Relaxed structures from a DFT study of N on O's site in amorphous InGaZnO4 of low density (4.75 g/cm³)

They can include metastable forms and reference structures, such as a clean host or a free molecule. Learned potentials proposed many of the starting structures, and made any amorphous part.

A periodic cell (Ga24In24NO95Zn24, charge -1), relaxed in HSE06:
168
Lattice="13.9776 0 0 0 13.9776 0 0 0 13.9776" pbc="T T T"
In 5.892 4.087 0.021
O 2.152 1.353 0.179
In 0.546 4.435 0.206
O 13.216 10.228 0.167
O 13.235 0.367 0.336
Zn 3.972 0.564 0.321
O 12.804 3.054 0.262
O 10.53 12.662 0.267
O 2.332 5.736 0.484
O 10.181 9.664 0.603
O 10.725 5.25 0.713
Ga 10.616 7.855 0.792
O 8.794 7.408 0.872
Ga 8.928 5.594 0.955
O 7.484 11.558 1.083
In 11.592 11.016 1.167
In 5.256 7.499 1.348
O 6.262 9.233 1.394
Zn 10.822 3.526 1.526
In 8.341 9.52 1.518
Ga 12.896 1.717 1.606
Ga 2.025 7.01 1.746
O 3.366 8.306 1.73
In 0.812 12.099 1.679
O 0.295 7.63 1.756
O 4.211 11.423 1.89
O 4.656 0.722 2.028
O 5.782 3.634 2.044
Ga 5.983 11.004 2.014
Zn 1.887 1.331 2.229
O 0.238 4.747 2.217
O 1.369 10.227 2.269
O 12.842 12.388 2.268
O 11.329 7.348 2.44
O 2.877 2.988 2.536
Ga 3.144 10.013 2.522
O 2.041 13.451 2.495
O 8.664 4.886 2.666
O 11.557 2.315 2.768
Ga 4.643 2.4 2.832
O 0.173 1.856 2.864
Zn 3.844 13.156 3.012
In 13.032 6.296 3.068
O 5.534 6.408 3.086
O 12.076 9.973 3.08
Ga 1.72 4.206 3.269
Zn 6.798 4.768 3.257
O 2.365 6.05 3.298
Zn 0.036 9.272 3.39
N 8.986 9.75 3.441
O 6.164 10.923 3.879
Ga 12.567 11.586 3.911
In 10.654 8.664 3.985
Ga 4.01 6.019 4.125
In 9.938 5.095 4.307
O 3.478 9.948 4.301
O 12.024 4.942 4.376
In 13.027 2.649 4.519
O 13.537 7.7 4.544
O 5.136 2.173 4.551
Ga 7.685 10.203 4.625
O 0.041 10.917 4.735
O 11.206 12.445 4.709
O 0.818 3.781 4.798
O 4.136 13.104 4.881
O 3.58 4.466 4.967
O 9.916 6.973 5.064
O 6.625 5.167 5.199
Zn 6.283 7.138 5.193
In 4.678 11.228 5.405
O 4.402 7.112 5.505
O 9.12 3.737 5.611
Zn 3.319 8.593 5.625
Zn 4.939 0.633 5.701
Zn 5.203 3.711 5.655
O 7.226 8.696 5.73
Zn 11.767 13.876 5.686
O 13.246 0.978 5.835
Zn 10.073 11.38 5.806
O 8.186 11.605 5.774
Zn 2.001 4.507 6.075
O 10.482 9.479 6.063
O 6.822 0.541 6.241
O 11.899 3.141 6.372
Zn 12.308 5.003 6.425
Zn 0.438 10.489 6.463
In 13.963 7.546 6.571
In 8.983 8.038 6.585
O 1.679 8.705 6.592
Zn 10.028 2.474 6.7
Ga 7.319 12.839 6.778
In 7.682 4.472 6.921
O 0.255 5.528 6.959
O 4.077 9.802 7.093
O 5.758 11.932 7.111
O 10.659 0.669 7.163
O 5.884 3.536 7.521
O 13.159 9.192 7.514
O 8.427 6.229 7.613
O 4.478 1.324 7.678
O 10.64 11.8 7.653
In 12.603 1.683 7.802
O 2.597 4.43 7.901
O 1.438 11.088 7.979
In 6.785 1.486 8.085
O 11.619 5.817 8.068
Ga 2.548 9.533 8.138
In 11.228 9.813 8.107
O 8.492 2.831 8.215
Zn 3.986 3.203 8.25
Ga 9.92 13.339 8.337
O 8.107 13.526 8.311
Zn 4.905 11.023 8.43
Ga 0.879 4.53 8.492
O 9.911 8.221 8.521
O 0.274 2.776 8.62
Ga 9.947 6.367 8.668
O 13.408 0.133 9.037
O 11.256 2.797 9.189
Ga 4.122 0.76 9.406
O 1.572 8.646 9.422
Zn 0.036 9.861 9.373
O 2.656 13.641 9.374
Ga 2.147 11.91 9.516
O 3.558 10.723 9.641
In 1.12 1.166 9.694
Ga 9.526 3.268 9.706
O 12.266 10.557 9.744
In 12.066 4.604 9.821
O 5.893 0.842 9.947
O 0.042 5.326 9.893
O 3.129 2.246 9.996
O 9.846 5.093 9.989
O 10.538 13.448 10.036
In 12.477 12.594 10.131
O 0.693 11.586 10.542
O 8.901 2.43 11.213
Zn 2.048 8.138 11.167
Zn 9.631 0.492 11.392
Zn 0.982 5.487 11.543
O 2.731 6.444 11.614
O 1.166 1.016 11.713
O 11.79 4.198 11.855
In 6.389 0.778 11.975
O 11.371 0.995 12.235
In 2.869 2.348 12.196
O 12.691 12.455 12.185
O 0.937 9.056 12.389
O 8.116 13.715 12.425
O 4.391 0.718 12.484
O 1.446 3.839 12.457
In 0.272 11.047 12.513
O 4.202 3.887 12.813
Ga 11.582 2.692 12.851
Ga 8.529 3.065 12.959
Ga 3.502 5.596 13.041
Zn 11.814 5.698 13.069
O 13.798 6.078 13.078
O 6.849 2.375 13.175
Ga 0.903 0.258 13.33
O 11.653 7.603 13.319
Ga 11.824 13.572 13.321
O 7.919 4.703 13.676
O 1.306 12.467 13.651
O 5.143 6.148 13.827
In 13.63 8.157 13.752
O 10.02 2.659 13.903
Zn 8.588 12.668 13.973
